Relaxed structures: I4/m Hf5Te4(110) on P4/nmm ZrSiSe(001)

2 cells of Hf5Te4(110) on 4 of ZrSiSe(001), with [001] along [100]; the film is strained by −4.3% and −4.3% in the plane and +3.5% along its normal. The learned potential PET-MAD placed the film on the substrate, for up to three pairs of terminations. DFT then relaxed up to 6 Å on each side of the interface, with the rest of the substrate held and the rest of the film rigid, and the same atoms of each slab alone.

The interface (20 Hf, 16 Se, 16 Si, 16 Te and 16 Zr atoms), relaxed in r2SCAN+rVV10:
84
Lattice="3.6095 0 0 0 14.4381 0 0 0 44.8" pbc="T T F"
Se 1.802 0.002 7.065
Se 1.802 3.612 7.065
Se 1.802 7.221 7.065
Se 1.802 10.831 7.065
Zr 3.607 1.806 8.195
Zr 3.607 5.416 8.195
Zr 3.607 9.025 8.195
Zr 3.607 12.635 8.195
Si 3.607 0.001 10.339
Si 1.801 1.804 10.34
Si 3.607 3.61 10.339
Si 1.801 5.413 10.34
Si 3.607 7.22 10.339
Si 1.801 9.023 10.34
Si 3.607 10.829 10.339
Si 1.801 12.632 10.34
Zr 1.805 0 12.491
Zr 1.805 3.61 12.491
Zr 1.805 7.219 12.491
Zr 1.805 10.829 12.491
Se 0 1.805 13.525
Se 0 5.414 13.525
Se 0 9.024 13.525
Se 0 12.633 13.525
Se 1.805 0 15.689
Se 1.805 3.61 15.689
Se 1.805 7.219 15.689
Se 1.805 10.829 15.689
Zr 0 1.805 16.723
Zr 0 5.414 16.723
Zr 0 9.024 16.723
Zr 0 12.633 16.723
Si 1.805 1.813 18.869
Si 0 3.616 18.87
Si 1.805 5.409 18.875
Si 0 7.211 18.862
Si 1.805 9.022 18.868
Si 0 10.837 18.883
Si 1.805 12.634 18.902
Si 0 14.432 18.877
Zr 1.805 0.055 20.998
Zr 1.805 3.585 20.983
Zr 1.805 7.233 20.973
Zr 1.805 10.783 20.998
Se 0 1.808 22.104
Se 0 8.977 22.083
Se 0 5.433 22.153
Se 0 12.683 22.256
Hf 1.805 12.673 24.465
Te 1.805 3.28 24.822
Hf 0 5.445 24.892
Te 0 10.546 24.934
Te 0 0.186 25.47
Te 1.805 7.493 25.537
Hf 0 2.627 26.984
Hf 1.805 9.912 27.081
Hf 1.805 5.011 27.408
Hf 0 12.24 27.415
Hf 1.805 0.091 27.781
Hf 0 7.345 27.825
Te 1.805 2.557 29.236
Te 0 9.777 29.302
Hf 0 4.592 30.001
Te 1.805 6.796 30.029
Hf 1.805 11.811 30.001
Te 0 14.015 30.029
Te 3.608 3.226 32.554
Hf 1.801 5.424 32.59
Te 1.804 10.445 32.554
Hf 3.606 12.643 32.59
Te 1.803 0.21 33.377
Te 3.608 7.429 33.377
Hf 1.803 2.672 34.789
Hf 3.608 9.891 34.789
Hf 3.608 5.008 35.14
Hf 1.803 12.227 35.14
Hf 0 0.128 35.633
Hf 1.805 7.347 35.633
Te 3.604 2.539 37.11
Te 1.799 9.758 37.11
Hf 1.799 4.639 37.444
Hf 3.604 11.858 37.444
Te 3.607 6.753 37.858
Te 1.802 13.972 37.858

The strained slab of I4/m Hf5Te4(110) alone (20 Hf and 16 Te atoms), relaxed in r2SCAN+rVV10:
36
Lattice="3.6095 0 0 0 14.4381 0 0 0 26.88" pbc="T T F"
Te 1.805 3.259 6.835
Te 0 10.478 6.835
Hf 0 5.392 7.221
Hf 1.805 12.611 7.221
Te 0 0.266 7.645
Te 1.805 7.485 7.645
Hf 0 2.673 9.102
Hf 1.805 9.892 9.102
Hf 1.805 5.032 9.566
Hf 0 12.252 9.566
Hf 1.805 0.157 9.949
Hf 0 7.376 9.949
Te 1.805 2.593 11.366
Te 0 9.812 11.366
Hf 0 4.615 12.135
Hf 1.805 11.834 12.135
Te 1.805 6.818 12.164
Te 0 14.037 12.164
Te 3.609 3.248 14.688
Hf 1.801 5.447 14.724
Te 1.804 10.467 14.688
Hf 3.606 12.666 14.724
Te 1.803 0.233 15.511
Te 3.608 7.452 15.511
Hf 1.803 2.694 16.923
Hf 3.608 9.913 16.923
Hf 3.608 5.03 17.274
Hf 1.803 12.249 17.274
Hf 0 0.151 17.767
Hf 1.805 7.37 17.767
Te 3.604 2.561 19.244
Te 1.8 9.781 19.244
Hf 1.799 4.662 19.578
Hf 3.604 11.881 19.578
Te 3.607 6.776 19.992
Te 1.802 13.995 19.992
